Relaxed surfaces of Si (C2/m)

Miller indices refer to the conventional cell with roughly a = 6.6 Å, b = 11.4 Å, c = 27.0 Å, beta = 96.3°. A slab's termination, or an adsorbate's site, needn't be the most stable one. Unless it was free, the lattice is the bulk crystal's, which may come from another functional.

A (15-1) slab (Si250), relaxed in r2SCAN with the first 93 atoms held:
250
Lattice="17.5154 0 0 3.4743 26.9155 0 0 0 24.5617" pbc="T T F"
Si 10.833 5.378 10.349
Si 10.803 7.733 10.264
Si 17.956 15.563 10.309
Si 12.232 16.332 10.318
Si 16.705 4.59 10.366
Si 5.015 1.437 10.502
Si 16.698 2.233 10.469
Si 12.929 11.722 10.58
Si 14.332 25.199 10.637
Si 8.49 25.993 10.608
Si 18.84 13.172 10.721
Si 14.34 22.846 10.735
Si 18.762 10.559 10.811
Si 20.139 22.035 10.775
Si 7.088 7.76 10.877
Si 1.243 8.296 10.911
Si 14.45 15.725 10.927
Si 8.486 18.779 10.924
Si 2.602 19.67 10.873
Si 7.099 5.408 11.016
Si 8.482 16.363 11.031
Si 12.938 4.614 11.064
Si 1.262 1.461 11.222
Si 12.941 2.262 11.18
Si 4.739 26.033 11.328
Si 10.575 25.232 11.371
Si 15.033 11.131 11.519
Si 16.417 22.086 11.534
Si 10.577 22.879 11.487
Si 15.03 8.715 11.626
Si 9.065 11.769 11.623
Si 4.757 19.198 11.639
Si 3.398 7.824 11.677
Si 4.754 16.935 11.739
Si 16.428 19.733 11.674
Si 9.175 4.648 11.816
Si 3.377 5.459 11.775
Si 4.676 14.322 11.829
Si 15.026 1.501 11.943
Si 9.184 2.295 11.914
Si 10.586 15.772 11.97
Si 18.501 26.057 12.048
Si 6.818 25.261 12.081
Si 11.284 11.162 12.232
Si 5.559 11.931 12.241
Si 12.683 22.116 12.201
Si 6.811 22.904 12.184
Si 11.281 8.747 12.338
Si 12.713 19.761 12.286
Si 17.062 7.829 12.424
Si 18.495 18.843 12.372
Si 5.449 4.686 12.526
Si 17.092 5.474 12.509
Si 6.7 15.659 12.469
Si 18.491 16.428 12.478
Si 5.442 2.33 12.629
Si 11.274 1.533 12.662
Si 1.673 11.819 12.74
Si 20.591 25.296 12.796
Si 14.749 26.089 12.767
Si 7.584 13.268 12.881
Si 8.883 22.131 12.935
Si 3.084 22.942 12.894
Si 13.347 7.857 13.036
Si 7.506 10.656 12.971
Si 8.862 19.767 13.033
Si 7.503 8.392 13.071
Si 3.194 15.822 13.087
Si 14.746 18.875 13.084
Si 1.683 4.711 13.223
Si 13.359 5.504 13.176
Si 14.742 16.46 13.191
Si 1.685 2.358 13.339
Si 7.521 1.557 13.382
Si 16.834 25.328 13.53
Si 10.998 26.129 13.488
Si 16.837 22.976 13.646
Si 3.777 11.227 13.679
Si 5.161 22.183 13.694
Si 9.657 7.92 13.837
Si 3.774 8.811 13.786
Si 15.325 11.865 13.783
Si 11.016 19.294 13.799
Si 5.172 19.83 13.833
Si 9.637 5.555 13.935
Si 11.014 17.031 13.899
Si 15.435 4.744 13.975
Si 10.935 14.418 13.989
Si 3.77 1.597 14.102
Si 15.444 2.391 14.073
Si 16.846 15.868 14.13
Si 13.077 25.357 14.241
Si 7.245 26.153 14.208
Si 14.864 25.075 7.09
Si 0.517 2.996 7.199
Si 2.724 8.302 7.199
Si 3.243 21.955 7.211
Si 8.682 18.705 7.395
Si 13.234 4.709 7.519
Si 7.594 7.591 7.549
Si 5.999 26.003 7.491
Si 9.941 14.093 7.717
Si 15.672 22.962 7.696
Si 12.342 25.096 7.725
Si 16.42 8.266 7.83
Si 4.184 19.894 7.814
Si 17.958 21.966 7.844
Si 8.583 5.529 7.9
Si 14.597 14.442 7.934
Si 10.254 26.39 7.885
Si 1.923 1.31 7.963
Si 10.343 2.074 8.034
Si 1.885 10.327 8.033
Si 17.012 10.504 8.016
Si 14.009 2.618 8.051
Si 5.068 7.623 8.101
Si 15.314 12.126 8.094
Si 11.449 15.839 8.093
Si 16.238 1.756 8.183
Si 10.751 4.407 8.216
Si 6.299 18.692 8.155
Si 8.052 22.844 8.25
Si 12.952 10.919 8.363
Si 9.215 16.676 8.401
Si 13.804 19.315 8.437
Si 11.96 22.883 8.387
Si 8.179 25.25 8.394
Si 10.792 12.017 8.508
Si 17.716 19.755 8.468
Si 0.975 7.412 8.637
Si 6.913 12.387 8.633
Si 13.944 21.665 8.619
Si 6.841 4.188 8.707
Si 0.85 4.981 8.739
Si 4.871 5.406 8.676
Si 19.82 18.768 8.65
Si 19.839 26.369 8.747
Si 12.336 1.378 9.035
Si 6.76 1.763 8.961
Si 6.098 16.509 9.034
Si 12.702 8.712 9.097
Si 7.766 14.869 9.126
Si 4.378 25.267 9.087
Si 15.897 25.954 9.06
Si 4.246 22.831 9.216
Si 15.95 16.234 9.276
Si 10.016 19.561 9.333
Si 10 21.993 9.298
Si 14.778 7.726 9.447
Si 8.719 8.621 9.392
Si 8.787 11.054 9.389
Si 15.871 18.693 9.431
Si 14.536 5.341 9.505
Si 2.882 11.781 9.5
Si 2.294 16.666 9.594
Si 2.96 4.527 9.659
Si 8.908 1.434 9.772
Si 2.996 2.22 9.769
Si 4.219 15.5 9.804
Si 18.041 25.259 9.828
Si 10.945 14.04 9.919
Si 6.464 22.202 9.914
Si 12.255 25.998 9.938
Si 5.192 11.191 10.019
Si 13.416 13.888 9.96
Si 18.087 22.871 10.027
Si 12.191 18.783 10.11
Si 5.053 8.714 10.194
Si 16.855 11.801 10.158
Si 6.476 19.836 10.201
Si 17.451 10.808 14.264
Si 11.666 12.105 14.392
Si 18.904 22.096 14.377
Si 13.072 22.953 14.419
Si 7.239 18.978 14.528
Si 12.881 15.816 14.565
Si 7.235 16.581 14.645
Si 18.959 19.653 14.587
Si 11.729 4.806 14.7
Si 5.791 7.904 14.652
Si 17.476 8.489 14.653
Si 16.444 13.665 14.678
Si 17.466 1.602 14.803
Si 11.719 2.453 14.756
Si 5.847 5.51 14.767
Si 18.785 13.302 14.756
Si 7.662 11.964 14.946
Si 3.449 26.203 14.932
Si 9.395 23.072 15.09
Si 9.399 25.454 15.065
Si 9.745 11.039 15.151
Si 5.577 15.081 15.238
Si 9.405 15.795 15.196
Si 15.228 22.162 15.201
Si 2.207 8.006 15.347
Si 13.865 8.795 15.292
Si 3.672 16.476 15.298
Si 15.114 19.712 15.285
Si 13.795 11.285 15.403
Si 3.596 18.908 15.362
Si 7.986 2.52 15.531
Si 8.016 4.882 15.516
Si 2.056 5.536 15.485
Si 13.776 2.005 15.7
Si 17.139 18.506 15.674
Si 4.076 4.351 15.834
Si 5.579 25.801 15.826
Si 17.147 26.448 15.802
Si 9.991 1.458 15.883
Si 4.038 11.551 15.939
Si 9.865 8.894 16.036
Si 5.484 23.387 15.952
Si 11.196 20.139 16.106
Si 7.474 22.215 16.073
Si 11.446 22.473 16.079
Si 19.15 25.297 16.068
Si 15.74 5.544 16.158
Si 11.951 7.838 16.235
Si 19.413 15.145 16.166
Si 13.124 18.834 16.224
Si 15.852 7.963 16.334
Si 4.199 2.052 16.405
Si 6.426 1.141 16.543
Si 17.765 11.575 16.494
Si 15.181 15.056 16.531
Si 17.327 16.29 16.468
Si 18.944 23.042 16.536
Si 13.155 26.158 16.464
Si 1.033 2.537 16.588
Si 13.648 4.377 16.6
Si 10.447 17.275 16.599
Si 7.209 20.003 16.643
Si 15.391 25.123 16.639
Si 5.842 9.136 16.709
Si 15.566 12.701 16.748
Si 6.235 11.513 16.795
Si 12.79 16.608 16.805
Si 3.731 22.073 16.772
Si 11.562 5.668 16.943
Si 17.923 4.757 17.042
Si 7.995 7.798 16.974
Si 3.209 9.544 16.956
Si 2.313 12.865 16.954
Si 16.311 23.066 17.134
Si 10.658 25.95 17.148
Si 4.696 20.015 17.176
Si 2.413 0.846 17.432
Si 8.994 5.73 17.521
Si 9.492 19.197 17.523
Si 1.619 10.921 18.336

A (15-1) slab (Si250), relaxed in r2SCAN with the first 93 atoms held:
250
Lattice="17.5154 0 0 3.4743 26.9155 0 0 0 24.5617" pbc="T T F"
Si 10.833 5.378 10.349
Si 10.803 7.733 10.264
Si 17.956 15.563 10.309
Si 12.232 16.332 10.318
Si 16.705 4.59 10.366
Si 5.015 1.437 10.502
Si 16.698 2.233 10.469
Si 12.929 11.722 10.58
Si 14.332 25.199 10.637
Si 8.49 25.993 10.608
Si 18.84 13.172 10.721
Si 14.34 22.846 10.735
Si 18.762 10.559 10.811
Si 20.139 22.035 10.775
Si 7.088 7.76 10.877
Si 1.243 8.296 10.911
Si 14.45 15.725 10.927
Si 8.486 18.779 10.924
Si 2.602 19.67 10.873
Si 7.099 5.408 11.016
Si 8.482 16.363 11.031
Si 12.938 4.614 11.064
Si 1.262 1.461 11.222
Si 12.941 2.262 11.18
Si 4.739 26.033 11.328
Si 10.575 25.232 11.371
Si 15.033 11.131 11.519
Si 16.417 22.086 11.534
Si 10.577 22.879 11.487
Si 15.03 8.715 11.626
Si 9.065 11.769 11.623
Si 4.757 19.198 11.639
Si 3.398 7.824 11.677
Si 4.754 16.935 11.739
Si 16.428 19.733 11.674
Si 9.175 4.648 11.816
Si 3.377 5.459 11.775
Si 4.676 14.322 11.829
Si 15.026 1.501 11.943
Si 9.184 2.295 11.914
Si 10.586 15.772 11.97
Si 18.501 26.057 12.048
Si 6.818 25.261 12.081
Si 11.284 11.162 12.232
Si 5.559 11.931 12.241
Si 12.683 22.116 12.201
Si 6.811 22.904 12.184
Si 11.281 8.747 12.338
Si 12.713 19.761 12.286
Si 17.062 7.829 12.424
Si 18.495 18.843 12.372
Si 5.449 4.686 12.526
Si 17.092 5.474 12.509
Si 6.7 15.659 12.469
Si 18.491 16.428 12.478
Si 5.442 2.33 12.629
Si 11.274 1.533 12.662
Si 1.673 11.819 12.74
Si 20.591 25.296 12.796
Si 14.749 26.089 12.767
Si 7.584 13.268 12.881
Si 8.883 22.131 12.935
Si 3.084 22.942 12.894
Si 13.347 7.857 13.036
Si 7.506 10.656 12.971
Si 8.862 19.767 13.033
Si 7.503 8.392 13.071
Si 3.194 15.822 13.087
Si 14.746 18.875 13.084
Si 1.683 4.711 13.223
Si 13.359 5.504 13.176
Si 14.742 16.46 13.191
Si 1.685 2.358 13.339
Si 7.521 1.557 13.382
Si 16.834 25.328 13.53
Si 10.998 26.129 13.488
Si 16.837 22.976 13.646
Si 3.777 11.227 13.679
Si 5.161 22.183 13.694
Si 9.657 7.92 13.837
Si 3.774 8.811 13.786
Si 15.325 11.865 13.783
Si 11.016 19.294 13.799
Si 5.172 19.83 13.833
Si 9.637 5.555 13.935
Si 11.014 17.031 13.899
Si 15.435 4.744 13.975
Si 10.935 14.418 13.989
Si 3.77 1.597 14.102
Si 15.444 2.391 14.073
Si 16.846 15.868 14.13
Si 13.077 25.357 14.241
Si 7.245 26.153 14.208
Si 14.871 25.077 7.086
Si 0.513 2.991 7.199
Si 2.725 8.304 7.206
Si 3.233 21.957 7.21
Si 8.677 18.712 7.389
Si 13.238 4.701 7.521
Si 7.598 7.599 7.534
Si 5.997 26.004 7.473
Si 9.935 14.104 7.723
Si 15.681 22.964 7.69
Si 12.347 25.098 7.716
Si 4.176 19.897 7.812
Si 8.585 5.536 7.903
Si 16.422 8.276 7.854
Si 14.595 14.446 7.937
Si 17.965 21.968 7.85
Si 10.264 26.397 7.887
Si 1.925 1.307 7.961
Si 10.343 2.073 8.032
Si 1.883 10.328 8.036
Si 17.011 10.515 8.026
Si 14.012 2.609 8.05
Si 5.065 7.628 8.097
Si 15.302 12.131 8.092
Si 11.448 15.848 8.091
Si 6.293 18.694 8.149
Si 16.239 1.745 8.184
Si 10.751 4.407 8.215
Si 8.067 22.866 8.292
Si 12.94 10.926 8.359
Si 9.218 16.691 8.404
Si 13.807 19.323 8.45
Si 11.965 22.886 8.37
Si 8.178 25.268 8.39
Si 10.778 12.022 8.516
Si 17.719 19.757 8.479
Si 0.976 7.404 8.634
Si 6.907 12.387 8.638
Si 13.95 21.672 8.616
Si 6.842 4.196 8.713
Si 0.85 4.978 8.738
Si 4.869 5.409 8.669
Si 19.821 18.767 8.655
Si 19.838 26.357 8.736
Si 12.334 1.375 9.036
Si 6.762 1.768 8.963
Si 6.092 16.51 9.026
Si 12.693 8.717 9.096
Si 7.765 14.875 9.128
Si 4.385 25.271 9.087
Si 15.9 25.951 9.062
Si 4.24 22.834 9.211
Si 15.951 16.233 9.276
Si 10.014 19.559 9.331
Si 10.017 21.99 9.301
Si 14.767 7.726 9.448
Si 8.718 8.617 9.389
Si 8.778 11.051 9.391
Si 15.875 18.691 9.433
Si 14.536 5.34 9.504
Si 2.881 11.781 9.504
Si 2.291 16.656 9.574
Si 2.962 4.528 9.658
Si 8.91 1.434 9.772
Si 2.995 2.22 9.768
Si 4.217 15.501 9.804
Si 18.042 25.26 9.832
Si 10.95 14.052 9.918
Si 6.456 22.197 9.914
Si 12.254 25.997 9.934
Si 5.19 11.189 10.022
Si 13.417 13.888 9.962
Si 18.087 22.875 10.03
Si 12.188 18.781 10.11
Si 5.053 8.713 10.192
Si 16.856 11.803 10.159
Si 6.476 19.831 10.198
Si 17.453 10.816 14.265
Si 11.662 12.104 14.391
Si 18.905 22.098 14.376
Si 13.079 22.954 14.421
Si 7.238 18.976 14.525
Si 5.793 7.901 14.65
Si 12.88 15.817 14.559
Si 7.231 16.579 14.641
Si 18.961 19.654 14.584
Si 11.727 4.802 14.698
Si 17.495 8.497 14.651
Si 16.439 13.666 14.683
Si 17.467 1.603 14.803
Si 11.711 2.451 14.758
Si 5.845 5.509 14.764
Si 18.783 13.309 14.754
Si 7.665 11.965 14.945
Si 3.45 26.203 14.927
Si 9.388 23.075 15.09
Si 9.398 25.456 15.066
Si 9.745 11.036 15.152
Si 9.404 15.797 15.194
Si 15.235 22.166 15.208
Si 13.839 8.802 15.287
Si 5.578 15.081 15.262
Si 3.673 16.475 15.299
Si 15.118 19.715 15.284
Si 2.215 8 15.353
Si 13.793 11.293 15.404
Si 3.595 18.907 15.361
Si 7.985 2.521 15.53
Si 8.014 4.884 15.516
Si 2.058 5.53 15.489
Si 13.772 2 15.69
Si 17.141 18.504 15.661
Si 5.579 25.802 15.825
Si 17.147 26.445 15.802
Si 9.991 1.471 15.909
Si 4.083 4.376 15.864
Si 4.037 11.553 15.94
Si 9.86 8.891 16.04
Si 5.48 23.388 15.95
Si 11.2 20.119 16.103
Si 7.468 22.208 16.07
Si 11.44 22.451 16.056
Si 19.158 25.308 16.086
Si 15.739 5.509 16.174
Si 19.413 15.147 16.168
Si 13.141 18.831 16.23
Si 11.941 7.835 16.256
Si 15.829 7.919 16.251
Si 4.195 2.065 16.396
Si 6.417 1.153 16.545
Si 17.765 11.582 16.496
Si 15.18 15.069 16.536
Si 17.327 16.296 16.47
Si 18.938 23.05 16.532
Si 13.16 26.162 16.462
Si 1.028 2.539 16.593
Si 13.642 4.362 16.618
Si 10.451 17.266 16.605
Si 7.214 19.994 16.644
Si 15.393 25.128 16.647
Si 5.844 9.13 16.709
Si 6.235 11.507 16.786
Si 15.565 12.711 16.752
Si 12.803 16.602 16.8
Si 3.725 22.075 16.773
Si 11.558 5.656 16.942
Si 7.99 7.79 16.97
Si 3.209 9.549 16.956
Si 2.313 12.867 16.954
Si 17.933 4.762 17.067
Si 16.314 23.067 17.143
Si 10.656 25.963 17.142
Si 4.694 20.015 17.175
Si 2.416 0.852 17.43
Si 8.983 5.721 17.531
Si 9.498 19.19 17.532
Si 1.616 10.92 18.336

A (13-2) slab (Si200), relaxed in r2SCAN with the first 74 atoms held:
200
Lattice="11.4617 0 0 -2.5368 27.3752 0 0 0 26.6119" pbc="T T F"
Si 5.75 8.783 11.296
Si 1.974 8.827 11.381
Si 9.513 8.801 11.393
Si 0.016 2.392 11.463
Si 3.837 2.4 11.461
Si 7.658 2.4 11.462
Si 0.047 12.868 11.517
Si -0.588 23.371 11.545
Si 5.002 16.809 11.631
Si 1.442 16.931 11.558
Si 3.205 23.38 11.594
Si 7.003 23.355 11.552
Si 3.956 13.047 11.736
Si 1.955 6.5 11.814
Si 5.754 6.475 11.773
Si 9.546 6.484 11.821
Si 7.517 12.924 11.809
Si 8.912 16.987 11.85
Si 0.018 0.088 11.904
Si 3.838 0.08 11.905
Si 7.658 0.08 11.905
Si 6.984 21.028 11.986
Si -0.554 21.054 11.974
Si 3.209 21.072 12.071
Si 5.813 14.532 12.54
Si 1.941 12.489 12.905
Si 9.586 12.488 12.899
Si 0.025 5.903 13.016
Si 3.855 5.914 13.04
Si 7.649 5.909 13.045
Si 5.741 11.956 12.99
Si -0.612 26.878 13.133
Si 3.211 26.883 13.143
Si 7.039 26.881 13.13
Si 8.96 20.745 13.198
Si 1.299 20.362 13.254
Si 5.115 20.363 13.262
Si 5.738 9.731 13.414
Si 1.938 10.114 13.358
Si 9.583 10.112 13.35
Si 0.025 3.592 13.469
Si 3.849 3.597 13.479
Si 7.659 3.594 13.482
Si 8.957 18.519 13.621
Si -0.619 24.561 13.572
Si 3.212 24.572 13.596
Si 7.049 24.566 13.567
Si 1.295 17.986 13.707
Si 5.112 17.988 13.713
Si 8.885 15.944 14.071
Si 0.027 9.403 14.541
Si 3.791 9.422 14.638
Si 7.714 9.447 14.626
Si 1.935 3.02 14.707
Si 5.755 3.012 14.708
Si 9.577 3.02 14.707
Si 5.786 13.488 14.762
Si 7.181 17.552 14.803
Si 1.281 23.975 14.798
Si 5.152 23.991 14.791
Si 8.944 24.001 14.839
Si -0.72 17.429 14.876
Si 0.032 7.095 15.018
Si 9.696 13.667 14.981
Si 5.758 0.708 15.149
Si 3.824 7.104 15.067
Si 7.695 7.121 15.059
Si 1.795 13.544 15.054
Si 3.189 17.607 15.095
Si 1.936 0.7 15.151
Si 9.577 0.7 15.15
Si 1.262 21.648 15.231
Si 5.185 21.674 15.219
Si 8.948 21.692 15.316
Si 5.739 9.222 7.118
Si 8.942 18.694 7.08
Si 3.837 3.123 7.261
Si 7.656 3.126 7.273
Si 7.051 24.352 7.32
Si -0.673 24.381 7.4
Si 0.012 3.056 7.629
Si 1.512 18.522 7.653
Si 3.214 24.318 7.725
Si 1.963 9.207 7.847
Si 9.516 9.213 7.835
Si -0.621 17.601 7.834
Si 3.399 16.971 7.922
Si 3.924 7.977 8.017
Si 7.56 7.983 8.015
Si 7.379 17.106 7.956
Si 5.387 18.269 7.994
Si 1.977 1.839 8.077
Si 9.512 1.832 8.079
Si 5.746 1.898 8.051
Si 0.006 7.947 8.092
Si 1.922 11.559 8.113
Si 9.577 11.57 8.103
Si 1.216 23.148 8.099
Si 5.195 23.1 8.144
Si 8.912 23.092 8.163
Si 0.015 5.495 8.543
Si 3.847 5.51 8.467
Si 7.647 5.513 8.469
Si 7.034 26.651 8.55
Si 5.746 11.069 8.623
Si 5.164 20.616 8.611
Si 8.919 20.6 8.579
Si 1.281 20.744 8.647
Si -0.625 26.662 8.568
Si 3.217 26.726 8.576
Si -0.872 15.65 8.976
Si 0.018 11.456 9.545
Si 7.741 11.666 9.642
Si 3.757 11.651 9.656
Si 1.954 5.246 9.82
Si 5.747 5.199 9.8
Si 9.54 5.242 9.822
Si 2.455 18.172 9.807
Si -0.659 20.007 9.888
Si 7.064 19.991 9.949
Si 3.223 20.348 9.91
Si 1.3 26.328 9.874
Si 5.126 26.318 9.88
Si 8.93 26.295 9.894
Si 3.841 9.287 10.089
Si 7.662 9.299 10.093
Si 3.254 15.805 10.115
Si 1.92 2.922 10.225
Si 5.748 2.889 10.213
Si 9.572 2.919 10.224
Si 0.008 9.223 10.208
Si 6.923 17.626 10.337
Si 1.319 24.009 10.321
Si 5.097 23.995 10.341
Si 8.935 23.966 10.345
Si 0.893 14.914 10.422
Si -0.655 17.573 10.476
Si 3.892 12.903 16.136
Si 2.344 15.561 16.19
Si 1.918 6.466 16.291
Si 5.763 6.51 16.267
Si 9.601 6.48 16.271
Si 7.775 12.849 16.275
Si 0.025 0.211 16.399
Si 3.853 0.178 16.387
Si 7.663 0.181 16.388
Si 3.229 21.252 16.404
Si -0.018 14.67 16.497
Si -0.604 21.189 16.523
Si 7.036 21.176 16.519
Si 1.937 4.147 16.738
Si 5.768 4.18 16.718
Si 9.572 4.157 16.732
Si 0.013 10.128 16.702
Si 3.895 10.469 16.724
Si 7.634 10.484 16.663
Si 0.781 12.303 16.805
Si 1.283 25.229 16.792
Si 5.158 25.233 16.79
Si 8.951 25.276 16.812
Si -0.521 18.825 16.956
Si 6.957 18.809 16.97
Si 3.219 19.02 17.067
Si 4.108 14.826 17.636
Si 0.02 3.75 18.036
Si 3.862 3.813 18.044
Si 1.955 9.731 17.965
Si 5.779 9.876 18.033
Si 9.534 9.86 18.001
Si 8.952 19.406 17.989
Si 7.664 3.825 18.062
Si -0.61 24.965 18.145
Si 3.222 24.98 18.069
Si 7.051 24.962 18.143
Si 5.786 7.383 18.449
Si 3.796 1.261 18.535
Si 7.723 1.268 18.533
Si 2.021 7.327 18.513
Si 9.503 7.375 18.468
Si 1.314 18.916 18.499
Si 5.122 18.905 18.509
Si 3.23 22.529 18.52
Si 0.027 1.202 18.561
Si 9.311 12.206 18.618
Si -0.688 22.498 18.595
Si 7.138 22.493 18.596
Si 7.319 13.369 18.655
Si -0.163 13.504 18.69
Si 3.858 12.874 18.777
Si 1.273 21.268 18.765
Si 5.182 21.262 18.777
Si 0.022 6.157 18.887
Si 5.761 0.044 18.983
Si 1.725 11.954 18.959
Si 3.91 6.094 19.212
Si 7.647 6.124 19.292
Si 7.042 27.35 19.339
Si -0.6 27.353 19.351
Si 5.756 11.782 19.532
Si 8.959 21.253 19.494

A (13-2) slab (Si200), relaxed in r2SCAN with the first 74 atoms held:
200
Lattice="11.4617 0 0 -2.5368 27.3752 0 0 0 26.6119" pbc="T T F"
Si 5.75 8.783 11.296
Si 1.974 8.827 11.381
Si 9.513 8.801 11.393
Si 0.016 2.392 11.463
Si 3.837 2.4 11.461
Si 7.658 2.4 11.462
Si 0.047 12.868 11.517
Si -0.588 23.371 11.545
Si 5.002 16.809 11.631
Si 1.442 16.931 11.558
Si 3.205 23.38 11.594
Si 7.003 23.355 11.552
Si 3.956 13.047 11.736
Si 1.955 6.5 11.814
Si 5.754 6.475 11.773
Si 9.546 6.484 11.821
Si 7.517 12.924 11.809
Si 8.912 16.987 11.85
Si 0.018 0.088 11.904
Si 3.838 0.08 11.905
Si 7.658 0.08 11.905
Si 6.984 21.028 11.986
Si -0.554 21.054 11.974
Si 3.209 21.072 12.071
Si 5.813 14.532 12.54
Si 1.941 12.489 12.905
Si 9.586 12.488 12.899
Si 0.025 5.903 13.016
Si 3.855 5.914 13.04
Si 7.649 5.909 13.045
Si 5.741 11.956 12.99
Si -0.612 26.878 13.133
Si 3.211 26.883 13.143
Si 7.039 26.881 13.13
Si 8.96 20.745 13.198
Si 1.299 20.362 13.254
Si 5.115 20.363 13.262
Si 5.738 9.731 13.414
Si 1.938 10.114 13.358
Si 9.583 10.112 13.35
Si 0.025 3.592 13.469
Si 3.849 3.597 13.479
Si 7.659 3.594 13.482
Si 8.957 18.519 13.621
Si -0.619 24.561 13.572
Si 3.212 24.572 13.596
Si 7.049 24.566 13.567
Si 1.295 17.986 13.707
Si 5.112 17.988 13.713
Si 8.885 15.944 14.071
Si 0.027 9.403 14.541
Si 3.791 9.422 14.638
Si 7.714 9.447 14.626
Si 1.935 3.02 14.707
Si 5.755 3.012 14.708
Si 9.577 3.02 14.707
Si 5.786 13.488 14.762
Si 7.181 17.552 14.803
Si 1.281 23.975 14.798
Si 5.152 23.991 14.791
Si 8.944 24.001 14.839
Si -0.72 17.429 14.876
Si 0.032 7.095 15.018
Si 9.696 13.667 14.981
Si 5.758 0.708 15.149
Si 3.824 7.104 15.067
Si 7.695 7.121 15.059
Si 1.795 13.544 15.054
Si 3.189 17.607 15.095
Si 1.936 0.7 15.151
Si 9.577 0.7 15.15
Si 1.262 21.648 15.231
Si 5.185 21.674 15.219
Si 8.948 21.692 15.316
Si 5.733 9.229 7.043
Si 8.908 18.674 7.101
Si 3.834 3.142 7.159
Si 7.043 24.355 7.203
Si 7.646 3.109 7.517
Si 0.022 3.094 7.555
Si 1.493 18.511 7.644
Si 3.241 24.345 7.599
Si -0.676 24.352 7.672
Si 1.972 9.205 7.824
Si 9.517 9.211 7.821
Si -0.643 17.596 7.837
Si 3.383 16.973 7.901
Si 5.688 1.876 8.049
Si 3.935 7.984 8.006
Si 7.549 7.999 7.992
Si 7.339 17.084 7.953
Si 5.365 18.282 7.965
Si 9.559 1.819 8.081
Si 1.984 1.878 8.065
Si 0.01 7.946 8.096
Si 1.921 11.558 8.116
Si 9.571 11.57 8.109
Si 1.278 23.136 8.098
Si 5.208 23.118 8.14
Si 8.85 23.074 8.159
Si 3.846 5.52 8.44
Si 0.019 5.499 8.537
Si 7.643 5.531 8.503
Si 7.03 26.633 8.529
Si 5.739 11.077 8.594
Si 5.166 20.632 8.608
Si 8.918 20.582 8.587
Si 1.284 20.728 8.65
Si -0.63 26.696 8.591
Si 3.217 26.713 8.568
Si -0.873 15.644 8.985
Si 0.016 11.454 9.55
Si 7.725 11.663 9.644
Si 3.762 11.654 9.657
Si 1.964 5.247 9.814
Si 5.725 5.202 9.802
Si 9.552 5.241 9.827
Si 2.446 18.172 9.799
Si -0.658 20.005 9.893
Si 7.054 19.989 9.95
Si 3.23 20.342 9.91
Si 1.306 26.327 9.876
Si 5.128 26.316 9.876
Si 8.915 26.298 9.896
Si 3.839 9.287 10.085
Si 7.663 9.294 10.091
Si 3.254 15.815 10.116
Si 1.921 2.923 10.223
Si 5.752 2.892 10.211
Si 9.567 2.918 10.224
Si 0.008 9.217 10.205
Si 6.921 17.625 10.329
Si 1.311 24.009 10.321
Si 5.1 23.992 10.337
Si 8.94 23.967 10.344
Si 0.896 14.914 10.424
Si -0.655 17.572 10.48
Si 3.892 12.903 16.132
Si 2.341 15.561 16.188
Si 1.926 6.467 16.291
Si 5.759 6.508 16.268
Si 9.598 6.483 16.275
Si 7.777 12.85 16.283
Si 0.021 0.208 16.401
Si 3.852 0.177 16.389
Si 7.668 0.182 16.388
Si 3.228 21.258 16.406
Si -0.018 14.661 16.496
Si -0.603 21.189 16.527
Si 7.035 21.181 16.521
Si 1.93 4.149 16.736
Si 5.783 4.178 16.716
Si 9.57 4.16 16.735
Si 0.007 10.133 16.702
Si 3.894 10.471 16.719
Si 7.644 10.487 16.662
Si 0.791 12.303 16.813
Si 1.273 25.228 16.798
Si 5.146 25.235 16.785
Si 8.973 25.273 16.81
Si -0.526 18.821 16.955
Si 6.973 18.812 16.968
Si 3.221 19.021 17.062
Si 4.109 14.831 17.627
Si 0.019 3.762 18.044
Si 3.867 3.779 18.021
Si 1.952 9.747 17.962
Si 9.532 9.843 18.004
Si 5.78 9.893 18.025
Si 8.959 19.399 18.018
Si 7.668 3.842 18.083
Si 7.055 24.945 18.109
Si 3.217 24.977 18.075
Si -0.61 24.956 18.171
Si 3.789 1.222 18.547
Si 7.675 1.281 18.531
Si 1.958 7.339 18.514
Si 5.848 7.402 18.453
Si 9.49 7.358 18.472
Si 1.315 18.917 18.496
Si 5.127 18.905 18.503
Si 3.226 22.529 18.516
Si 0.085 1.224 18.562
Si 9.333 12.193 18.647
Si -0.699 22.492 18.606
Si 7.149 22.476 18.619
Si 7.36 13.391 18.659
Si -0.146 13.502 18.711
Si 3.88 12.879 18.775
Si 1.265 21.27 18.788
Si 5.181 21.265 18.791
Si 3.913 6.124 18.94
Si -0.005 6.13 19.013
Si 1.744 11.964 18.968
Si 5.751 0.007 19.057
Si 7.052 27.366 19.095
Si 7.655 6.121 19.409
Si 5.79 11.801 19.511
Si -0.597 27.334 19.453
Si 8.965 21.247 19.569
